Relaxed structures from a DFT study of these cases:
- the sublimation In2(C6H14NO)2(Me)4(s) → In2(C6H14NO)2(Me)4(g) (C6H14NO has SMILES CNCC(C)(C)C[O-]); molecular crystal, 2 formula units per primitive cell, hypothetical packing copied from the Al analogue
- the sublimation 1/2 In2(C6H14NO)2(Me)4(s) → InC8H20NO(g) (C6H14NO has SMILES CNCC(C)(C)C[O-]); molecular crystal, 2 formula units per primitive cell, hypothetical packing copied from the Al analogue
- solid In2(C6H14NO)2(Me)4 (C6H14NO has SMILES CNCC(C)(C)C[O-]); molecular crystal, 2 formula units per primitive cell, hypothetical packing copied from the Al analogue
- gaseous In2(C6H14NO)2(Me)4 (C6H14NO has SMILES CNCC(C)(C)C[O-]); 2 formula units per primitive cell, hypothetical packing copied from the Al analogue
- gaseous InC8H20NO, the monomer of In2(C6H14NO)2(Me)4 (C6H14NO has SMILES CNCC(C)(C)C[O-]); 2 formula units per primitive cell, hypothetical packing copied from the Al analogue

They can include metastable forms, forms that only their symmetry keeps from distorting, and reference structures, such as a clean host or a free molecule. Many lattices were held, and may come from another functional.

The crystal (InC8H20NO), relaxed in rev-vdW-DF2 with the lattice free:
{"group": "P2_1/c", "cell": {"a": 8.22, "b": 12.349, "c": 11.813, "beta": 111.48}, "sites": [["C", "4e", 0.0706, 0.625, 0.4034], ["C", "4e", 0.1031, 0.6088, 0.7981], ["C", "4e", 0.206, 0.1974, 0.4336], ["C", "4e", 0.3239, 0.5785, 0.3544], ["C", "4e", 0.3272, 0.0011, 0.6566], ["C", "4e", 0.3975, 0.0384, 0.1709], ["C", "4e", 0.4153, 0.5788, 0.2619], ["C", "4e", 0.4197, 0.6928, 0.2117], ["H", "4e", 0.003, 0.664, 0.8062], ["H", "4e", 0.0596, 0.5416, 0.4328], ["H", "4e", 0.0611, 0.1608, 0.1326], ["H", "4e", 0.0883, 0.6021, 0.702], ["H", "4e", 0.1359, 0.2469, 0.4786], ["H", "4e", 0.15, 0.7013, 0.2804], ["H", "4e", 0.152, 0.6724, 0.4839], ["H", "4e", 0.21, 0.2423, 0.3542], ["H", "4e", 0.2341, 0.6404, 0.8517], ["H", "4e", 0.2874, 0.7217, 0.1568], ["H", "4e", 0.3161, 0.0058, 0.8841], ["H", "4e", 0.3186, 0.0815, 0.6973], ["H", "4e", 0.3234, 0.039, 0.232], ["H", "4e", 0.3284, 0.0903, 0.0918], ["H", "4e", 0.3409, 0.1848, 0.4977], ["H", "4e", 0.3969, 0.5454, 0.638], ["H", "4e", 0.4058, 0.6245, 0.4368], ["H", "4e", 0.4183, 0.0119, 0.607], ["H", "4e", 0.4812, 0.7489, 0.786], ["H", "4e", 0.496, 0.6926, 0.1519], ["In", "4e", 0.0698, 0.0426, 0.3817], ["N", "4e", 0.1452, 0.6227, 0.308], ["O", "4e", 0.1631, 0.5326, 0.0732]]}

A free molecule (16 C, 40 H, 2 In, 2 N and 2 O atoms), relaxed in rev-vdW-DF2:
62
pbc="F F F"
H 2.085 0.977 2.823
H 2.946 2.376 3.554
H 3.688 1.434 2.236
H 4.031 3.406 0.757
H 3.406 4.474 2.038
H 2.696 4.532 0.404
H -2.085 -0.977 -2.823
H -2.946 -2.376 -3.554
H -3.688 -1.434 -2.236
H -4.031 -3.406 -0.757
H -3.406 -4.474 -2.038
H -2.696 -4.532 -0.404
H 1.246 2.667 -0.415
H 2.715 1.688 -0.185
H -1.246 -2.667 0.415
H -2.715 -1.688 0.185
H -0.91 4.02 4.099
H -2 2.649 3.703
H -1.763 3.968 2.528
H 0.91 -4.02 -4.099
H 2 -2.649 -3.703
H 1.763 -3.968 -2.528
H 1.214 4.198 2.942
H 0.422 4.118 1.349
H -1.214 -4.198 -2.942
H -0.422 -4.118 -1.349
H -2.353 -1.062 2.587
H -1.652 0.173 3.661
H -0.592 -1.033 2.871
H -2.644 1.865 -1.033
H -1.321 3.013 -0.696
H -2.787 3.017 0.326
H 2.353 1.062 -2.587
H 1.652 -0.173 -3.661
H 0.592 1.033 -2.871
H 2.644 -1.865 1.033
H 1.321 -3.013 0.696
H 2.787 -3.017 -0.326
H 0.245 1.967 3.345
H -0.245 -1.967 -3.345
O 0.991 0.81 0.523
O -0.991 -0.81 -0.523
C 2.735 1.84 2.613
C 3.117 3.86 1.17
C -2.735 -1.84 -2.613
C -3.117 -3.86 -1.17
C 1.754 1.974 0.295
C -1.754 -1.974 -0.295
C 2.109 2.773 1.571
C -2.109 -2.773 -1.571
C -1.262 3.351 3.289
C 1.262 -3.351 -3.289
C 0.879 3.498 2.143
C -0.879 -3.498 -2.143
C -1.487 -0.404 2.739
C -2.091 2.377 -0.234
C 1.487 0.404 -2.739
C 2.091 -2.377 0.234
N -0.168 2.605 2.658
N 0.168 -2.605 -2.658
In -1.13 0.885 1.019
In 1.13 -0.885 -1.019

A free molecule (16 C, 40 H, 2 In, 2 N and 2 O atoms), relaxed in rev-vdW-DF2:
62
pbc="F F F"
H 2.067 0.958 2.838
H 2.939 2.348 3.575
H 3.682 1.391 2.268
H 4.071 3.352 0.785
H 3.448 4.433 2.056
H 2.756 4.496 0.414
H -2.993 -2.389 -3.516
H -3.721 -1.455 -2.184
H -2.133 -0.981 -2.798
H -4.021 -3.431 -0.699
H -3.409 -4.49 -1.994
H -2.669 -4.545 -0.373
H 1.287 2.65 -0.413
H 2.741 1.652 -0.166
H -1.228 -2.668 0.426
H -2.705 -1.696 0.216
H -2.003 2.69 3.665
H -1.738 3.996 2.481
H -0.905 4.054 4.063
H 0.855 -3.983 -4.144
H 1.949 -2.614 -3.753
H 1.74 -3.949 -2.591
H 1.242 4.194 2.936
H 0.465 4.117 1.335
H -1.236 -4.191 -2.938
H -0.418 -4.112 -1.358
H -2.398 -1.003 2.596
H -1.635 0.203 3.659
H -0.634 -1.041 2.854
H -1.291 3.074 -0.651
H -2.815 2.99 0.28
H -2.546 1.887 -1.101
H 2.348 1.061 -2.591
H 1.607 -0.147 -3.669
H 0.582 1.063 -2.842
H 2.697 -1.883 0.974
H 1.322 -2.991 0.716
H 2.741 -3.062 -0.37
H 0.238 1.982 3.342
H -0.291 -1.945 -3.34
O 0.998 0.798 0.527
O -0.994 -0.81 -0.518
C 2.732 1.812 2.633
C 3.16 3.82 1.187
C -2.772 -1.851 -2.578
C -3.11 -3.875 -1.13
C 1.779 1.952 0.303
C -1.75 -1.978 -0.277
C 2.131 2.75 1.581
C -2.119 -2.78 -1.547
C -1.253 3.381 3.255
C 1.222 -3.323 -3.333
C 0.905 3.495 2.136
C -0.892 -3.493 -2.141
C -1.505 -0.378 2.735
C -2.062 2.395 -0.255
C 1.469 0.419 -2.736
C 2.092 -2.389 0.209
N -0.159 2.619 2.645
N 0.14 -2.59 -2.67
In -1.124 0.898 1.01
In 1.123 -0.888 -1.026

A free molecule (8 C, 20 H, 1 In, 1 N and 1 O atoms), relaxed in rev-vdW-DF2:
31
pbc="F F F"
H -1.8 1.54 0.6
H -1.996 0.816 2.24
H -3.236 0.586 0.981
H -3.185 -1.905 0.986
H -2.092 -1.817 2.39
H -1.636 -2.782 0.96
H -1.089 -1.674 -1.188
H -2.669 -0.856 -1.101
H 2.038 0.509 2.489
H 2.669 1.474 1.112
H 2.72 -0.308 1.053
H 0.045 -0.745 2.231
H 0.515 -1.541 0.708
H 1.797 2.944 -2.971
H 1.955 3.18 -1.214
H 0.344 3.288 -1.986
H 2.279 -1.263 -3.126
H 1.352 -2.061 -1.828
H 2.917 -1.274 -1.465
H 0.294 1.377 0.977
O -1.114 0.39 -1.582
C -2.151 0.657 1.158
C -2.128 -1.851 1.289
C -1.587 -0.723 -0.879
C -1.457 -0.619 0.668
C 2.13 0.557 1.388
C 0.015 -0.648 1.124
C 1.31 2.766 -2.003
C 1.999 -1.205 -2.066
N 0.817 0.532 0.723
In 0.944 0.657 -1.667

A free molecule (8 C, 20 H, 1 In, 1 N and 1 O atoms), relaxed in rev-vdW-DF2:
31
pbc="F F F"
H -1.338 1.768 1.048
H -1.521 0.84 2.582
H -2.904 1.083 1.485
H -3.418 -1.33 1.132
H -2.198 -1.704 2.376
H -2.117 -2.493 0.778
H -1.562 -1.183 -1.249
H -2.894 -0.075 -0.835
H 2.333 -0.322 2.247
H 3.027 0.7 0.944
H 2.674 -1.022 0.639
H 0.1 -1.088 2.079
H 0.221 -1.701 0.41
H 2.012 2.958 -2.808
H 2.615 2.788 -1.142
H 0.961 3.41 -1.435
H 1.717 -1.185 -3.512
H 0.577 -1.945 -2.369
H 2.283 -1.682 -1.9
H 0.689 1.116 1.103
O -1.15 0.876 -1.346
C -1.819 0.897 1.52
C -2.351 -1.548 1.295
C -1.793 -0.212 -0.746
C -1.485 -0.396 0.768
C 2.327 -0.118 1.161
C -0.02 -0.805 1.011
C 1.724 2.7 -1.78
C 1.432 -1.26 -2.454
N 0.984 0.233 0.673
In 0.893 0.7 -1.674
